Relaxed surfaces of Zr3Ge2Sb4 (Pmm2)

Miller indices refer to the conventional cell with roughly a = 3.9 Å, b = 11.8 Å, c = 8.7 Å. A slab's termination, or an adsorbate's site, needn't be the most stable one. Unless it was free, the lattice is the bulk crystal's, which may come from another functional.

A (001) slab (4 Ge, 8 Sb and 6 Zr atoms), relaxed in RPBE with the first 6 atoms held:
18
Lattice="3.9476 0 0 0 11.8674 0 0 0 21.8158" pbc="T T F"
Ge 1.974 0 10.919
Ge 0 1.824 10.925
Sb 1.974 3.898 10.902
Ge 0 5.934 10.897
Sb 1.974 7.969 10.902
Ge 0 10.044 10.925
Sb 1.974 5.934 7.576
Sb 1.974 1.971 7.681
Sb 1.974 9.897 7.681
Zr 0 3.967 8.646
Zr 0 7.901 8.646
Zr 0 0 8.715
Zr 1.974 1.942 13.135
Zr 1.974 5.934 13.145
Zr 1.974 9.925 13.135
Sb 0 0 14.163
Sb 0 3.945 14.174
Sb 0 7.923 14.174

A (001) slab with H added as an adsorbate (8 Ge, 1 H, 16 Sb and 12 Zr atoms), relaxed in RPBE with the first 24 atoms held:
37
Lattice="7.8952 0 0 0 11.8674 0 0 0 21.8158" pbc="T T F"
Sb 1.974 5.934 6.326
Sb 5.921 5.934 6.326
Sb 1.974 1.971 6.431
Sb 5.921 1.971 6.431
Sb 1.974 9.897 6.431
Sb 5.921 9.897 6.431
Zr 0 3.967 7.396
Zr 3.948 3.967 7.396
Zr 0 7.901 7.396
Zr 3.948 7.901 7.396
Zr 0 0 7.465
Zr 3.948 0 7.465
Ge 0 5.934 9.647
Ge 3.948 5.934 9.647
Ge 1.974 0 9.669
Ge 5.921 0 9.669
Ge 0 1.824 9.675
Ge 3.948 1.824 9.675
Sb 1.974 3.898 9.652
Sb 5.921 3.898 9.652
Sb 1.974 7.969 9.652
Sb 5.921 7.969 9.652
Ge 0 10.044 9.675
Ge 3.948 10.044 9.675
Zr 1.941 1.919 11.884
Zr 5.955 1.919 11.884
Zr 1.945 5.953 11.896
Zr 5.95 5.953 11.896
Zr 1.962 9.926 11.89
Zr 5.933 9.926 11.89
Sb 3.948 0.013 12.869
Sb 0 3.943 12.948
Sb 3.948 7.912 12.901
Sb 3.948 3.942 12.995
Sb 0 7.93 12.983
Sb 0 11.857 12.988
H 3.948 3.935 14.716

A (001) slab with H added as an adsorbate (8 Ge, 1 H, 16 Sb and 12 Zr atoms), relaxed in RPBE with the first 24 atoms held:
37
Lattice="7.8952 0 0 0 11.8674 0 0 0 21.8158" pbc="T T F"
Sb 0 0 6.402
Sb 3.948 0 6.402
Sb 0 3.945 6.392
Sb 3.948 3.945 6.392
Sb 0 7.923 6.392
Sb 3.948 7.923 6.392
Zr 1.974 1.942 7.43
Zr 5.921 1.942 7.43
Zr 1.974 5.934 7.421
Zr 5.921 5.934 7.421
Zr 1.974 9.925 7.43
Zr 5.921 9.925 7.43
Ge 1.974 0 9.647
Ge 5.921 0 9.647
Ge 0 1.824 9.641
Ge 3.948 1.824 9.641
Ge 0 10.044 9.641
Ge 3.948 10.044 9.641
Sb 1.974 3.898 9.664
Sb 5.921 3.898 9.664
Ge 0 5.934 9.668
Ge 3.948 5.934 9.668
Sb 1.974 7.969 9.664
Sb 5.921 7.969 9.664
Zr 3.969 11.859 11.849
Zr 7.873 11.859 11.849
Zr 3.966 3.985 11.919
Zr 7.877 3.985 11.919
Zr 3.957 7.903 11.921
Zr 7.885 7.903 11.921
Sb 1.974 9.917 12.837
Sb 5.921 1.976 12.888
Sb 5.921 9.896 12.939
Sb 1.974 1.974 13.006
Sb 1.974 5.929 12.981
Sb 5.921 5.936 13.035
H 1.974 1.945 14.728
